Relaxed structures: Fm-3m Pt(111) on R-3c Al2O3(11-23)

12 cells of Pt(111) on 2 of Al2O3(11-23), with [01-1] along [1-100]; the film is strained by +2.2% and −1.5% in the plane and −0.3% along its normal. The learned potential PET-MAD placed the film on the substrate, for up to three pairs of terminations. DFT then relaxed up to 6 Å on each side of the interface, with the rest of the substrate held and the rest of the film rigid, and the same atoms of each slab alone.

The interface (Al64O96Pt72), relaxed in r2SCAN+rVV10:
232
Lattice="2.2049 7.9246 0 -10.229 0 0 0 0 43.2" pbc="T T F"
Al -5.813 0.337 7.206
Al -0.699 0.337 7.206
O -7.489 0.616 7.215
O -2.375 0.616 7.215
O -6.798 3.357 7.375
O -1.683 3.357 7.375
O -6.132 5.739 7.4
O -1.018 5.739 7.4
O -4.039 3.881 7.487
O 1.076 3.881 7.487
Al -7.748 4.957 7.56
Al -2.634 4.957 7.56
O -3.515 6.601 7.633
O 1.599 6.601 7.633
O -9.819 1.463 7.713
O -4.705 1.463 7.713
Al -8.183 2.3 7.7
Al -3.068 2.3 7.7
Al -5.519 4.222 8.391
Al -0.405 4.222 8.391
Al -5.453 6.993 8.414
Al -0.339 6.993 8.414
O -7.453 4.918 9.384
O -2.339 4.918 9.384
O -8.221 2.165 9.542
O -3.106 2.165 9.542
O -6.737 7.645 9.522
O -1.623 7.645 9.522
O -6.328 0.231 9.646
O -1.214 0.231 9.646
Al -4.86 1.388 9.574
Al 0.255 1.388 9.574
O -4.831 5.72 9.688
O 0.283 5.72 9.688
Al -8.204 6.515 9.767
Al -3.09 6.515 9.767
O -5.661 3.009 9.861
O -0.547 3.009 9.861
Al -7.439 3.528 10.529
Al -2.324 3.528 10.529
Al -7.76 0.737 10.758
Al -2.645 0.737 10.758
O -9.59 1.24 11.422
O -4.476 1.24 11.422
O -8.905 4.016 11.58
O -3.791 4.016 11.58
Al -4.905 5.634 11.581
Al 0.209 5.634 11.581
O -8.23 6.443 11.58
O -3.115 6.443 11.58
O -7.023 2.07 11.814
O -1.909 2.07 11.814
Al -5.233 2.879 11.814
Al -0.119 2.879 11.814
O -6.348 4.497 11.814
O -1.233 4.497 11.814
O -5.673 7.27 11.983
O -0.558 7.27 11.983
Al -7.463 7.768 12.621
Al -2.348 7.768 12.621
Al -7.79 5.013 12.854
Al -2.676 5.013 12.854
O -4.466 5.512 13.492
O 0.649 5.512 13.492
O -5.995 0.361 13.661
O -0.881 0.361 13.661
Al -7.11 1.978 13.662
Al -1.996 1.978 13.662
O -5.32 2.788 13.661
O -0.206 2.788 13.661
O -8.553 0.841 13.895
O -3.438 0.841 13.895
O -7.023 6.339 13.895
O -1.909 6.339 13.895
Al -5.233 7.148 13.894
Al -0.119 7.148 13.894
O -7.878 3.615 14.064
O -2.763 3.615 14.064
Al -4.553 4.113 14.702
Al 0.561 4.113 14.702
Al -4.881 1.358 14.934
Al 0.234 1.358 14.934
O -6.671 1.856 15.572
O -1.556 1.856 15.572
O -5.995 4.63 15.742
O -0.881 4.63 15.742
Al -7.11 6.247 15.742
Al -1.996 6.247 15.742
O -5.32 7.057 15.742
O -0.206 7.057 15.742
O -9.228 2.683 15.976
O -4.114 2.683 15.976
Al -7.438 3.492 15.975
Al -2.323 3.492 15.975
O -8.553 5.11 15.976
O -3.438 5.11 15.976
O -7.878 7.884 16.145
O -2.763 7.884 16.145
Al -6.758 0.457 16.782
Al -1.643 0.457 16.782
Al -4.881 5.627 17.015
Al 0.234 5.627 17.015
O -6.671 6.125 17.653
O -1.556 6.125 17.653
O -8.2 0.974 17.822
O -3.086 0.974 17.822
Al -9.315 2.592 17.823
Al -4.201 2.592 17.823
O -7.525 3.401 17.822
O -2.411 3.401 17.822
O -5.645 1.453 18.069
O -0.527 1.455 18.066
O -4.106 6.957 18.061
O 1.009 6.957 18.059
Al -7.431 7.768 18.079
Al -2.317 7.772 18.084
O -4.968 4.221 18.215
O 0.154 4.226 18.22
Al -6.771 4.721 18.854
Al -1.659 4.733 18.867
Al -7.108 1.941 19.116
Al -1.986 1.961 19.106
O -8.872 2.455 19.783
O -3.76 2.473 19.775
O -8.197 5.25 19.896
O -3.09 5.263 19.892
Al -4.184 6.867 19.898
Al 0.932 6.878 19.894
O -7.517 7.695 19.95
O -2.405 7.723 19.963
O -6.339 3.268 20.114
O -1.21 3.294 20.109
Al -4.541 4.115 20.076
Al 0.585 4.107 20.078
O -5.645 5.739 20.097
O -0.524 5.762 20.103
O -2.059 0.586 20.328
O -7.184 0.554 20.352
Al -8.986 1.125 21.111
Al -3.878 1.2 21.128
Al -7.039 6.25 21.175
Al -1.894 6.328 21.187
O -3.715 6.708 21.833
O 1.369 6.714 21.816
Al -1.18 3.208 21.948
O -4.71 4.029 21.855
O 0.426 4.026 21.871
Al -6.331 3.166 21.953
O -0.231 1.534 22.076
O -5.362 1.557 22.125
Al -6.766 0.367 22.24
Al -1.64 0.429 22.173
O -2.607 2.136 22.339
O -7.206 4.749 22.347
O -2.006 4.867 22.342
O -6.264 7.464 22.291
O -1.14 7.637 22.278
O -7.759 1.977 22.369
Al -3.739 5.139 22.734
Al 1.32 5.171 22.778
Pt -3.498 0.065 24.523
Pt -8.131 1.805 24.522
Pt -5.456 2.152 24.517
Pt -2.807 2.673 24.5
Pt -6.665 7.13 24.517
Pt -0.65 1.032 24.567
Pt -7.212 4.417 24.728
Pt -3.944 7.458 24.698
Pt 0.145 3.599 24.753
Pt -1.841 5.391 24.784
Pt -4.542 4.802 24.932
Pt 0.884 6.288 24.854
Pt -4.63 0.559 26.887
Pt -1.872 1.179 26.893
Pt -9.322 1.94 26.894
Pt -6.569 2.603 26.889
Pt -3.843 3.137 26.925
Pt -7.89 7.262 26.921
Pt -1.223 3.841 27.032
Pt -8.699 4.591 27.011
Pt -5.208 7.913 26.974
Pt -6.023 5.295 27.07
Pt -3.248 5.882 27.056
Pt -0.555 6.513 27.069
Pt -8.909 0.356 29.2
Pt -6.131 1.025 29.173
Pt -3.38 1.633 29.171
Pt -0.652 2.281 29.186
Pt -8.116 2.972 29.177
Pt -5.397 3.646 29.191
Pt -2.704 4.282 29.237
Pt 0.032 4.931 29.244
Pt -4.739 6.311 29.239
Pt 0.774 7.583 29.195
Pt -7.49 5.642 29.257
Pt -2.008 6.957 29.259
Pt -2.975 0.104 31.442
Pt -0.234 0.764 31.442
Pt -7.722 1.425 31.442
Pt -4.981 2.085 31.442
Pt -2.24 2.745 31.442
Pt 0.501 3.406 31.442
Pt -6.987 4.066 31.442
Pt -4.246 4.726 31.442
Pt -1.505 5.387 31.442
Pt 1.236 6.047 31.442
Pt -6.252 6.708 31.442
Pt -3.511 7.368 31.442
Pt -4.545 0.541 33.681
Pt -1.804 1.202 33.681
Pt -9.292 1.862 33.681
Pt -6.551 2.523 33.681
Pt -3.81 3.183 33.681
Pt -1.069 3.843 33.681
Pt -8.557 4.504 33.681
Pt -5.816 5.164 33.681
Pt -3.075 5.824 33.681
Pt -0.334 6.485 33.681
Pt -7.822 7.145 33.681
Pt -5.081 7.806 33.681
Pt -8.86 0.322 35.96
Pt -6.119 0.982 35.96
Pt -3.378 1.642 35.96
Pt -0.637 2.303 35.96
Pt -8.125 2.963 35.96
Pt -5.384 3.623 35.96
Pt -2.643 4.284 35.96
Pt 0.098 4.944 35.96
Pt -7.39 5.605 35.96
Pt -4.649 6.265 35.96
Pt -1.908 6.925 35.96
Pt 0.833 7.586 35.96

The strained slab of Fm-3m Pt(111) alone (Pt72), relaxed in r2SCAN+rVV10:
72
Lattice="2.2049 7.9246 0 -10.229 0 0 0 0 25.6" pbc="T T F"
Pt -3.279 0.135 7.198
Pt -0.537 0.796 7.197
Pt -8.026 1.456 7.198
Pt -5.284 2.117 7.198
Pt -2.543 2.777 7.197
Pt 0.198 3.437 7.197
Pt -7.29 4.098 7.198
Pt -4.549 4.758 7.198
Pt -1.808 5.418 7.197
Pt 0.933 6.079 7.197
Pt -6.556 6.739 7.198
Pt -3.814 7.4 7.198
Pt -4.776 0.576 9.475
Pt -2.035 1.237 9.475
Pt -9.523 1.897 9.475
Pt -6.782 2.557 9.475
Pt -4.041 3.218 9.475
Pt -1.3 3.878 9.475
Pt -8.788 4.539 9.475
Pt -6.047 5.199 9.475
Pt -3.306 5.859 9.475
Pt -0.565 6.52 9.475
Pt -8.053 7.18 9.475
Pt -5.312 7.841 9.475
Pt -9.03 0.359 11.696
Pt -6.289 1.019 11.696
Pt -3.548 1.68 11.696
Pt -0.807 2.34 11.696
Pt -8.295 3 11.696
Pt -5.554 3.661 11.696
Pt -2.813 4.321 11.696
Pt -0.072 4.982 11.696
Pt -7.56 5.642 11.696
Pt -4.819 6.302 11.696
Pt -2.078 6.963 11.696
Pt 0.663 7.623 11.696
Pt -3.07 0.135 13.918
Pt -0.329 0.796 13.918
Pt -7.817 1.456 13.918
Pt -5.076 2.116 13.918
Pt -2.335 2.777 13.918
Pt 0.406 3.437 13.918
Pt -7.082 4.097 13.918
Pt -4.341 4.758 13.918
Pt -1.6 5.418 13.918
Pt 1.141 6.079 13.918
Pt -6.347 6.739 13.918
Pt -3.606 7.399 13.918
Pt -4.64 0.573 16.156
Pt -1.899 1.233 16.156
Pt -9.387 1.894 16.156
Pt -6.646 2.554 16.156
Pt -3.905 3.214 16.156
Pt -1.164 3.875 16.156
Pt -8.652 4.535 16.156
Pt -5.911 5.196 16.156
Pt -3.17 5.856 16.156
Pt -0.429 6.516 16.156
Pt -7.917 7.177 16.156
Pt -5.176 7.837 16.156
Pt -8.955 0.353 18.435
Pt -6.214 1.014 18.435
Pt -3.473 1.674 18.435
Pt -0.732 2.334 18.435
Pt -8.22 2.995 18.435
Pt -5.479 3.655 18.435
Pt -2.738 4.315 18.435
Pt 0.003 4.976 18.435
Pt -7.485 5.636 18.435
Pt -4.744 6.296 18.435
Pt -2.003 6.957 18.435
Pt 0.738 7.617 18.435
